Relaxed crystal structures

K3MnFeS4 (P1), relaxed in HSE06:
{"group": "P1", "cell": {"a": 6.98, "b": 7.684, "c": 5.953, "alpha": 66.06, "beta": 89.18, "gamma": 66.05}, "sites": [["K", "1a", 0.805, 0.706, 0.647], ["K", "1a", 0.4754, 0.7459, 0.1334], ["K", "1a", 0.2449, 0.3221, 0.3218], ["Mn", "1a", -0.0194, 0.044, 0.2237], ["Fe", "1a", -0.0106, 0.0383, 0.7319], ["S", "1a", 0.1002, 0.2261, 0.8666], ["S", "1a", 0.9109, 0.8189, 0.0813], ["S", "1a", 0.7203, 0.2393, 0.3977], ["S", "1a", 0.2637, 0.8421, 0.5892]]}
